Relaxed structures from a DFT study of Te on As's site at the Ga core of the 30° Shockley partial in GaAs (F-43m)

They can include metastable forms and reference structures, such as a clean host or a free molecule. Learned potentials proposed many of the starting structures, and made any amorphous part.

The defect in the dipole's cell (As287Ga288Te, net moment 1 μB), relaxed in r2SCAN:
576
Lattice="21.4436 -19.6645 0.9696 20.3312 19.6645 -0.8532 0 0 16.0337" pbc="T T T"
As 12.493 9.398 -0.363
Ga 28.724 10.23 -0.282
As 17.196 6.128 -0.188
As 24.15 6.124 -0.151
Ga 19.514 6.938 -0.153
Ga 26.455 6.941 -0.202
As 19.489 9.392 -0.165
As 26.427 9.391 -0.206
Ga 14.829 10.2 -0.237
Ga 21.805 10.207 -0.157
As 14.855 12.664 -0.211
Ga 17.259 3.675 -0.124
Ga 24.215 3.673 -0.097
As 21.808 12.661 -0.121
Ga 17.188 13.476 -0.133
Ga 24.119 13.48 -0.146
As 24.14 15.933 -0.07
Ga 15.213 0.406 0.04
As 17.253 15.936 -0.046
Ga 19.584 16.777 -0.016
As 12.967 -0.462 0.11
Ga 26.857 -2.858 0.236
Ga 12.99 -2.922 0.277
As 31.598 -3.626 0.391
Ga 10.735 -6.305 0.469
Ga 31.607 -6.11 0.494
As 10.759 -3.898 0.473
As 8.395 -7.005 0.602
Ga 6.107 -2.9 0.73
Ga 33.974 -3.042 0.816
As 6.142 -0.429 0.891
Ga 3.905 0.441 0.979
As 41.207 -0.422 1.11
Te 34.135 -0.367 1.239
Ga 38.936 0.435 1.172
As 4.223 2.884 1.21
Ga 6.59 3.678 1.281
As 6.638 6.139 1.375
Ga 34.485 3.745 1.51
As 34.53 6.186 1.537
Ga 8.984 6.923 1.555
Ga 11.327 10.238 1.616
As 11.429 2.805 1.675
As 32.173 3.031 1.689
As 13.69 6.124 1.717
Ga 29.903 7.005 1.677
As 29.892 9.44 1.699
As 9.586 -0.626 1.772
Ga 13.745 3.666 1.791
As 27.62 6.138 1.795
Ga 16.017 6.938 1.802
As 16.002 9.396 1.781
As 22.963 9.391 1.844
Ga 18.327 10.208 1.837
Ga 25.272 10.206 1.807
As 25.267 12.656 1.839
As 18.436 2.855 1.904
As 25.379 2.857 1.913
Ga 20.745 3.671 1.917
Ga 27.673 3.684 1.857
As 20.681 6.123 1.86
Ga 22.991 6.939 1.854
As 18.342 12.665 1.873
Ga 20.663 13.485 1.894
As 23.217 -0.42 2.048
As 29.996 -0.421 1.963
Ga 11.776 0.387 2.045
Ga 25.512 0.406 2.009
As 20.71 15.941 1.978
Ga 23.028 16.775 1.962
As 16.299 -0.42 2.09
Ga 18.587 0.406 2.056
As 18.73 -16.772 2.211
Ga 21.051 -15.95 2.18
As 21.044 -3.686 2.189
Ga 16.415 -2.872 2.207
Ga 23.354 -2.871 2.191
As 21.109 -13.497 2.254
Ga 16.504 -12.665 2.312
Ga 23.432 -12.681 2.266
As 16.504 -10.218 2.335
As 23.451 -10.225 2.291
Ga 18.815 -9.404 2.29
Ga 25.776 -9.415 2.336
As 18.792 -6.953 2.273
As 25.766 -6.958 2.308
Ga 14.163 -6.161 2.343
Ga 21.103 -6.138 2.256
As 14.126 -3.711 2.292
As 28.048 -3.682 2.286
Ga 30.369 -2.831 2.34
Ga 28.09 -6.14 2.38
Ga 9.566 -3.014 2.409
As 30.447 -10.264 2.482
Ga 11.881 -9.446 2.463
As 11.873 -7.011 2.486
As 32.789 -6.947 2.537
Ga 32.004 0.757 2.527
Ga 7.24 -6.195 2.623
As 7.255 -3.753 2.68
Ga 35.136 -6.184 2.759
As 35.189 -3.719 2.848
Ga 7.501 0.401 2.78
Ga 37.546 -2.899 2.932
As 2.819 -0.424 2.978
Ga 0.546 0.424 3.038
As 37.794 -0.439 3.155
As 7.805 2.822 3.271
Ga 35.575 0.459 3.41
As 35.623 2.915 3.488
Ga 10.181 3.586 3.609
As 10.165 6.071 3.588
Ga 33.379 6.998 3.565
As 12.496 9.4 3.648
Ga 31.069 3.879 3.716
As 31.045 6.285 3.692
Ga 12.494 6.923 3.696
Ga 28.736 10.234 3.724
As 14.935 2.851 3.837
As 17.193 6.124 3.822
Ga 26.461 6.954 3.805
As 19.492 9.393 3.843
As 26.433 9.403 3.802
Ga 14.828 10.207 3.775
As 14.851 12.672 3.807
As 21.915 2.854 3.933
As 28.836 2.864 3.851
Ga 17.254 3.669 3.888
Ga 24.214 3.674 3.911
As 24.158 6.127 3.856
Ga 19.513 6.938 3.856
Ga 21.809 10.211 3.852
As 21.82 12.667 3.885
Ga 17.183 13.484 3.879
Ga 24.135 13.49 3.861
As 24.183 15.947 3.932
Ga 22.055 0.403 4.042
Ga 28.88 0.381 3.997
As 17.234 15.943 3.971
Ga 19.568 16.774 3.996
As 12.791 -0.44 4.131
As 19.763 -0.418 4.062
As 26.606 -0.425 4.064
Ga 15.09 0.404 4.06
As 22.187 -16.78 4.176
Ga 24.522 -15.953 4.192
Ga 17.602 -15.938 4.241
As 17.577 -3.689 4.214
As 24.528 -3.693 4.22
Ga 19.876 -2.868 4.182
As 17.646 -13.488 4.303
As 24.588 -13.497 4.272
Ga 19.96 -12.674 4.268
Ga 26.923 -12.691 4.339
As 19.969 -10.221 4.293
Ga 22.286 -9.408 4.292
As 15.328 -6.96 4.339
As 22.267 -6.955 4.271
Ga 17.631 -6.139 4.277
Ga 24.585 -6.146 4.297
Ga 12.947 -2.891 4.281
Ga 26.843 -2.869 4.256
As 13.051 -10.235 4.441
As 26.952 -10.227 4.354
Ga 15.35 -9.405 4.351
As 29.295 -6.938 4.41
As 31.651 -3.591 4.409
Ga 29.286 -9.415 4.461
Ga 10.688 -6.155 4.475
Ga 31.625 -6.081 4.503
As 10.656 -3.695 4.478
As 8.391 -6.987 4.61
Ga 6.172 -2.894 4.732
As 6.384 -0.432 4.832
Ga 34.024 -2.861 4.852
Ga 4.077 0.414 4.938
Ga 32.227 0.676 4.976
As 41.162 -0.426 5.137
Ga 38.884 0.419 5.215
As 4.252 2.872 5.207
As 34.346 -0.435 5.309
Ga 6.61 3.663 5.277
As 6.651 6.13 5.37
Ga 34.505 3.786 5.52
As 34.535 6.216 5.554
Ga 8.992 6.92 5.559
Ga 11.328 10.246 5.624
As 11.402 2.798 5.691
As 32.221 3.012 5.668
As 13.684 6.116 5.729
Ga 29.895 7.025 5.723
As 29.888 9.456 5.722
Ga 13.727 3.652 5.807
Ga 27.663 3.691 5.837
As 27.614 6.145 5.804
Ga 16.012 6.933 5.81
As 16.003 9.392 5.788
Ga 18.328 10.207 5.843
Ga 25.271 10.206 5.818
As 18.436 2.855 5.912
As 25.371 2.859 5.923
Ga 20.744 3.67 5.926
As 20.682 6.123 5.867
Ga 22.992 6.938 5.859
As 22.963 9.39 5.851
As 18.347 12.665 5.876
As 25.264 12.654 5.852
Ga 20.669 13.487 5.898
As 30.21 -0.358 5.967
Ga 18.584 0.405 6.041
As 20.724 15.943 5.975
Ga 23.045 16.783 5.957
As 16.295 -0.419 6.061
As 23.185 -0.423 6.076
Ga 11.6 0.372 6.125
Ga 25.468 0.406 6.055
As 18.724 -16.783 6.227
Ga 21.044 -15.952 6.193
As 21.038 -3.686 6.203
Ga 16.402 -2.87 6.204
Ga 23.347 -2.872 6.204
As 21.107 -13.497 6.264
Ga 16.509 -12.653 6.325
Ga 23.43 -12.677 6.276
As 16.506 -10.208 6.349
As 23.454 -10.221 6.299
Ga 18.815 -9.398 6.303
Ga 25.781 -9.41 6.346
As 18.788 -6.949 6.286
As 25.775 -6.95 6.315
Ga 14.157 -6.149 6.343
Ga 21.099 -6.137 6.269
As 14.111 -3.7 6.283
As 28.07 -3.662 6.291
Ga 30.393 -2.793 6.332
Ga 11.876 -9.429 6.448
As 11.863 -6.992 6.446
Ga 28.102 -6.125 6.386
As 30.452 -10.265 6.489
As 32.789 -6.939 6.546
Ga 7.235 -6.193 6.64
Ga 9.535 -2.967 6.565
As 7.24 -3.758 6.719
Ga 35.128 -6.155 6.772
As 35.176 -3.691 6.87
As 2.881 -0.417 6.927
Ga 7.412 0.406 6.936
Ga 37.529 -2.879 6.955
As 9.581 -0.602 7.039
Ga 0.597 0.421 7.002
As 37.704 -0.417 7.202
As 7.77 2.838 7.298
Ga 35.417 0.455 7.352
As 35.606 2.91 7.493
Ga 10.158 3.582 7.623
As 10.16 6.07 7.6
Ga 33.368 7.012 7.578
Ga 31.07 3.754 7.703
As 31.065 6.2 7.689
Ga 12.489 6.925 7.704
As 12.496 9.402 7.654
Ga 28.722 10.244 7.738
As 14.941 2.844 7.845
As 28.807 2.892 7.849
As 17.196 6.126 7.829
Ga 26.454 6.945 7.817
As 26.427 9.395 7.812
Ga 14.829 10.208 7.778
As 14.858 12.671 7.804
Ga 28.98 0.448 7.933
As 21.911 2.852 7.945
Ga 17.251 3.673 7.894
Ga 24.213 3.675 7.922
As 24.15 6.126 7.867
Ga 19.514 6.939 7.864
As 19.492 9.394 7.851
Ga 21.808 10.21 7.86
As 21.814 12.665 7.895
Ga 17.19 13.484 7.881
Ga 24.125 13.488 7.87
As 24.159 15.942 7.944
As 26.689 -0.41 8.038
As 17.256 15.941 7.965
Ga 19.59 16.777 7.996
As 12.9 -0.435 8.112
As 19.722 -0.416 8.078
Ga 15.16 0.396 8.064
Ga 22.019 0.4 8.063
As 22.201 -16.783 8.176
Ga 24.535 -15.958 8.189
As 17.557 -3.683 8.223
As 24.538 -3.685 8.225
Ga 19.86 -2.867 8.192
Ga 17.587 -15.949 8.251
As 17.643 -13.495 8.312
As 24.594 -13.502 8.272
Ga 19.957 -12.677 8.277
Ga 26.931 -12.701 8.339
As 19.972 -10.223 8.301
Ga 22.289 -9.407 8.3
As 15.311 -6.951 8.349
As 22.273 -6.953 8.278
Ga 17.617 -6.134 8.287
Ga 24.592 -6.14 8.302
Ga 12.952 -2.889 8.291
Ga 26.855 -2.858 8.256
As 26.954 -10.234 8.359
Ga 15.338 -9.4 8.361
As 29.294 -6.94 8.418
As 31.642 -3.59 8.414
As 13.029 -10.21 8.451
Ga 29.286 -9.417 8.466
Ga 10.726 -6.251 8.491
Ga 31.621 -6.075 8.511
As 10.718 -3.846 8.495
As 8.395 -6.991 8.621
Ga 6.129 -2.871 8.749
Ga 33.997 -2.81 8.868
As 6.217 -0.407 8.918
Ga 3.965 0.426 8.982
As 41.225 -0.424 9.116
Ga 38.942 0.416 9.174
As 4.231 2.878 9.224
As 34.151 -0.365 9.289
Ga 6.594 3.673 9.293
As 6.643 6.136 9.389
Ga 34.487 3.76 9.529
As 34.528 6.198 9.555
Ga 8.988 6.92 9.568
Ga 11.329 10.245 9.631
As 11.416 2.793 9.697
As 32.189 3.005 9.703
As 13.687 6.12 9.734
Ga 29.902 7.012 9.699
As 29.889 9.447 9.717
Ga 13.728 3.659 9.807
As 27.619 6.141 9.813
Ga 16.014 6.934 9.816
As 16.003 9.392 9.794
Ga 25.269 10.207 9.825
As 9.514 -0.61 9.948
As 18.429 2.854 9.922
As 25.378 2.858 9.93
Ga 20.739 3.669 9.935
Ga 27.671 3.687 9.875
As 20.678 6.122 9.877
Ga 22.988 6.938 9.871
As 22.961 9.39 9.861
Ga 18.327 10.208 9.852
As 18.344 12.666 9.886
As 25.264 12.656 9.858
Ga 20.665 13.486 9.908
As 30.038 -0.406 9.978
Ga 25.511 0.406 10.03
As 20.718 15.942 9.99
Ga 23.038 16.778 9.974
As 16.267 -0.416 10.115
As 23.215 -0.42 10.064
Ga 11.698 0.364 10.092
Ga 18.562 0.404 10.077
As 18.737 -16.786 10.225
Ga 21.052 -15.955 10.194
As 21.041 -3.686 10.203
Ga 16.396 -2.867 10.226
Ga 23.351 -2.87 10.207
As 21.112 -13.501 10.269
Ga 16.501 -12.661 10.329
Ga 23.435 -12.684 10.28
As 16.504 -10.214 10.35
As 23.453 -10.228 10.306
Ga 18.814 -9.401 10.306
Ga 25.778 -9.417 10.35
As 18.79 -6.951 10.287
As 25.768 -6.959 10.322
Ga 21.101 -6.137 10.272
As 14.102 -3.693 10.306
As 28.05 -3.681 10.301
Ga 30.366 -2.821 10.333
Ga 14.151 -6.143 10.363
Ga 28.092 -6.138 10.393
Ga 32.162 0.663 10.391
As 30.451 -10.264 10.498
Ga 11.873 -9.423 10.483
As 11.858 -6.986 10.507
As 32.794 -6.94 10.549
Ga 9.548 -2.96 10.477
Ga 7.235 -6.188 10.642
As 7.251 -3.753 10.706
Ga 35.135 -6.16 10.764
As 35.197 -3.699 10.842
Ga 37.553 -2.891 10.945
Ga 7.53 0.395 10.91
As 2.85 -0.422 10.986
Ga 0.573 0.421 11.04
As 37.793 -0.436 11.156
Ga 35.514 0.373 11.231
As 7.783 2.834 11.304
As 35.621 2.859 11.474
Ga 10.159 3.579 11.619
As 10.163 6.067 11.608
Ga 33.376 7.002 11.576
Ga 31.079 3.856 11.716
As 31.049 6.269 11.702
Ga 12.49 6.92 11.711
As 12.495 9.397 11.662
Ga 28.734 10.232 11.742
As 17.189 6.12 11.838
Ga 26.459 6.954 11.821
As 26.431 9.402 11.819
Ga 14.828 10.202 11.784
As 14.854 12.665 11.805
As 14.925 2.845 11.854
As 21.914 2.853 11.949
As 28.839 2.865 11.864
Ga 17.246 3.665 11.906
Ga 24.213 3.673 11.927
As 24.156 6.126 11.873
Ga 19.508 6.935 11.873
As 19.489 9.391 11.859
Ga 21.806 10.21 11.869
As 21.816 12.666 11.903
Ga 17.185 13.479 11.892
Ga 24.13 13.489 11.878
Ga 28.907 0.385 12.001
As 17.243 15.937 11.978
As 24.175 15.945 11.955
Ga 19.574 16.773 12.007
As 19.762 -0.419 12.072
As 26.626 -0.421 12.075
Ga 15.061 0.397 12.1
Ga 22.053 0.402 12.056
As 22.193 -16.782 12.189
Ga 17.584 -15.957 12.244
Ga 24.525 -15.955 12.201
As 17.575 -3.69 12.225
As 24.529 -3.693 12.234
Ga 19.874 -2.869 12.197
As 12.749 -0.438 12.194
As 17.644 -13.501 12.313
As 24.59 -13.498 12.286
Ga 19.957 -12.68 12.28
Ga 26.925 -12.69 12.35
As 19.969 -10.225 12.306
Ga 22.286 -9.411 12.305
As 15.327 -6.959 12.349
As 22.267 -6.957 12.285
Ga 17.631 -6.139 12.292
Ga 24.586 -6.147 12.31
Ga 12.937 -2.884 12.312
Ga 26.843 -2.866 12.267
As 26.953 -10.227 12.368
Ga 15.349 -9.404 12.364
As 29.298 -6.938 12.423
As 31.657 -3.59 12.41
As 13.049 -10.232 12.452
Ga 29.287 -9.415 12.474
Ga 10.682 -6.15 12.515
Ga 31.627 -6.078 12.513
As 10.646 -3.69 12.53
As 8.387 -6.991 12.628
Ga 6.163 -2.901 12.752
Ga 34.037 -2.864 12.844
As 6.347 -0.437 12.901
Ga 32.243 0.664 12.876
Ga 4.052 0.417 12.985
As 41.18 -0.427 13.136
As 34.369 -0.437 13.244
Ga 38.907 0.419 13.189
As 4.243 2.876 13.228
Ga 6.596 3.681 13.292
As 6.644 6.141 13.392
Ga 34.507 3.771 13.486
As 34.537 6.203 13.556
Ga 8.988 6.921 13.573
Ga 11.327 10.24 13.638
As 11.38 2.779 13.72
As 32.23 2.982 13.664
As 13.676 6.105 13.746
Ga 29.899 7.013 13.731
As 29.89 9.445 13.736
Ga 13.718 3.638 13.823
Ga 27.662 3.69 13.846
As 27.615 6.143 13.819
Ga 16.007 6.926 13.826
As 15.997 9.387 13.803
Ga 25.269 10.201 13.834
As 18.438 2.854 13.927
As 25.371 2.857 13.937
Ga 20.746 3.67 13.942
As 20.681 6.122 13.884
Ga 22.991 6.936 13.876
As 22.96 9.388 13.869
Ga 18.324 10.201 13.86
As 25.259 12.649 13.87
As 18.343 12.66 13.894
Ga 20.664 13.484 13.915
As 30.242 -0.35 13.971
As 20.714 15.941 13.995
Ga 23.032 16.78 13.976
As 16.313 -0.426 14.071
As 23.192 -0.424 14.087
Ga 18.598 0.405 14.054
Ga 25.477 0.404 14.061
As 18.726 -16.783 14.232
Ga 21.044 -15.952 14.203
As 21.041 -3.688 14.216
Ga 16.413 -2.876 14.222
Ga 23.349 -2.873 14.218
As 21.107 -13.497 14.277
Ga 16.509 -12.658 14.33
Ga 23.43 -12.677 14.289
As 23.453 -10.221 14.314
Ga 18.816 -9.402 14.316
As 18.791 -6.952 14.299
As 25.774 -6.95 14.33
Ga 21.101 -6.139 14.283
As 14.124 -3.713 14.293
As 28.069 -3.664 14.304
Ga 30.387 -2.786 14.316
Ga 11.619 0.369 14.253
As 16.507 -10.213 14.359
Ga 25.78 -9.41 14.36
Ga 14.165 -6.162 14.359
Ga 28.102 -6.128 14.397
As 30.449 -10.265 14.506
Ga 11.88 -9.448 14.463
As 11.874 -7.015 14.46
As 32.787 -6.946 14.559
Ga 9.529 -3.012 14.637
Ga 7.232 -6.209 14.656
As 7.227 -3.773 14.741
Ga 35.136 -6.19 14.774
As 35.198 -3.726 14.846
Ga 37.546 -2.898 14.966
As 2.846 -0.418 14.957
Ga 0.569 0.424 15.024
Ga 7.34 0.425 14.991
As 37.777 -0.437 15.2
Ga 35.553 0.505 15.151
As 9.514 -0.619 15.263
As 7.756 2.848 15.316
As 35.613 2.93 15.484
Ga 10.15 3.592 15.643
As 10.154 6.075 15.619
Ga 33.374 6.992 15.584
Ga 31.07 3.741 15.69
As 31.068 6.188 15.699
Ga 12.488 6.922 15.721
Ga 28.984 0.449 15.923
As 14.948 2.846 15.86
As 28.805 2.89 15.86
As 26.693 -0.41 16.049
As 21.914 2.851 15.96
As 19.736 -0.419 16.09
Ga 22.03 0.399 16.075
As 22.191 -16.781 16.194
Ga 24.524 -15.954 16.206
As 17.569 -3.69 16.238
As 24.54 -3.685 16.242
Ga 19.87 -2.869 16.207
Ga 17.6 -15.939 16.256
As 17.646 -13.488 16.324
As 24.587 -13.499 16.29
Ga 19.96 -12.675 16.291
As 19.973 -10.221 16.317
Ga 22.29 -9.407 16.316
As 22.273 -6.952 16.294
Ga 17.625 -6.141 16.302
Ga 24.593 -6.14 16.318
Ga 26.923 -12.698 16.359
As 26.947 -10.234 16.378
Ga 15.343 -9.412 16.374
As 15.32 -6.964 16.363
As 29.28 -6.952 16.434
As 13.036 -10.23 16.464
Ga 29.28 -9.425 16.483
